Relaxed surfaces of Mo3Se4 (R-3)

Miller indices refer to the conventional cell with roughly a = 9.7 Å, c = 11.3 Å. A slab's termination, or an adsorbate's site, needn't be the most stable one. Unless it was free, the lattice is the bulk crystal's, which may come from another functional.

A (10-11) slab with H added as an adsorbate (1 H, 12 Mo and 16 Se atoms), relaxed in r2SCAN with the first 14 atoms held:
29
Lattice="6.7754 0 0 -0.2117 6.7721 0 0 0 26.4236" pbc="T T F"
Se 4.661 2.4 6.036
Se 1.22 1.306 6.64
Mo 2.502 3.45 6.842
Se 3.766 5.661 6.976
Se 0.425 4.677 7.695
Mo 3.384 1.287 8.005
Mo 4.79 3.612 8.272
Mo 1.2 2.478 8.9
Mo 2.559 4.817 9.144
Se 5.548 1.426 9.384
Se 2.239 0.454 10.179
Mo 3.489 2.676 10.41
Se 4.752 4.885 10.458
Se 1.24 3.761 11.099
Se 4.495 2.133 12.803
Se 0.994 1.021 13.451
Mo 2.253 3.201 13.505
Se 3.505 5.409 13.741
Se 0.215 4.432 14.587
Mo 3.205 1.045 14.765
Mo 4.561 3.384 15.024
Mo 1.012 2.198 15.666
Mo 2.384 4.538 15.912
Se 5.36 1.124 16.175
Se 1.993 0.195 16.963
Mo 3.313 2.342 17.047
Se 4.523 4.532 17.325
H 0.141 2.745 17.495
Se 1.305 3.558 18.083

A (10-11) slab with H added as an adsorbate (1 H, 12 Mo and 16 Se atoms), relaxed in r2SCAN with the first 14 atoms held:
29
Lattice="6.7754 0 0 -0.2117 6.7721 0 0 0 26.4236" pbc="T T F"
Se 4.661 2.4 6.036
Se 1.22 1.306 6.64
Mo 2.502 3.45 6.842
Se 3.766 5.661 6.976
Se 0.425 4.677 7.695
Mo 3.384 1.287 8.005
Mo 4.79 3.612 8.272
Mo 1.2 2.478 8.9
Mo 2.559 4.817 9.144
Se 5.548 1.426 9.384
Se 2.239 0.454 10.179
Mo 3.489 2.676 10.41
Se 4.752 4.885 10.458
Se 1.24 3.761 11.099
Se 4.488 2.109 12.8
Se 1.007 1.001 13.437
Mo 2.255 3.192 13.517
Se 3.534 5.377 13.751
Se 0.224 4.403 14.555
Mo 3.177 1.026 14.781
Mo 4.559 3.379 15.028
Mo 1.034 2.208 15.685
Mo 2.376 4.498 15.941
Se 5.407 1.095 16.048
Se 2.041 0.146 16.974
Mo 3.251 2.362 17.154
Se 4.586 4.444 17.337
H 4.959 1.364 17.55
Se 1.154 3.402 17.957

A (10-11) slab with S added as an adsorbate (12 Mo, 1 S and 16 Se atoms), relaxed in r2SCAN with the first 14 atoms held:
29
Lattice="6.7754 0 0 -0.2117 6.7721 0 0 0 26.4236" pbc="T T F"
Se 4.661 2.4 6.036
Se 1.22 1.306 6.64
Mo 2.502 3.45 6.842
Se 3.766 5.661 6.976
Se 0.425 4.677 7.695
Mo 3.384 1.287 8.005
Mo 4.79 3.612 8.272
Mo 1.2 2.478 8.9
Mo 2.559 4.817 9.144
Se 5.548 1.426 9.384
Se 2.239 0.454 10.179
Mo 3.489 2.676 10.41
Se 4.752 4.885 10.458
Se 1.24 3.761 11.099
Se 4.447 2.09 12.806
Se 0.959 0.981 13.469
Mo 2.203 3.175 13.548
Se 3.495 5.369 13.822
Se 0.167 4.36 14.574
Mo 3.151 1.046 14.809
Mo 4.488 3.306 15.059
Mo 1.006 2.175 15.729
Mo 2.347 4.405 15.98
Se 5.292 1.124 16.236
Se 1.988 0.139 16.958
Se 4.5 4.357 17.353
Mo 3.454 2.097 17.757
Se 1.227 3.316 17.991
S 4.031 1.598 19.718

A (10-11) slab (12 Mo and 16 Se atoms), relaxed in r2SCAN with the first 14 atoms held:
28
Lattice="6.7754 0 0 -0.2117 6.7721 0 0 0 26.4236" pbc="T T F"
Se 4.661 2.4 6.036
Se 1.22 1.306 6.64
Mo 2.502 3.45 6.842
Se 3.766 5.661 6.976
Se 0.425 4.677 7.695
Mo 3.384 1.287 8.005
Mo 4.79 3.612 8.272
Mo 1.2 2.478 8.9
Mo 2.559 4.817 9.144
Se 5.548 1.426 9.384
Se 2.239 0.454 10.179
Mo 3.489 2.676 10.41
Se 4.752 4.885 10.458
Se 1.24 3.761 11.099
Se 4.48 2.147 12.828
Se 0.978 1.019 13.461
Mo 2.226 3.241 13.52
Se 3.492 5.451 13.74
Se 0.172 4.485 14.539
Mo 3.156 1.091 14.778
Mo 4.516 3.437 15.021
Mo 0.93 2.301 15.648
Mo 2.33 4.615 15.917
Se 5.297 1.232 16.222
Se 1.97 0.245 16.947
Mo 3.218 2.465 17.093
Se 4.508 4.595 17.284
Se 1.061 3.499 17.894
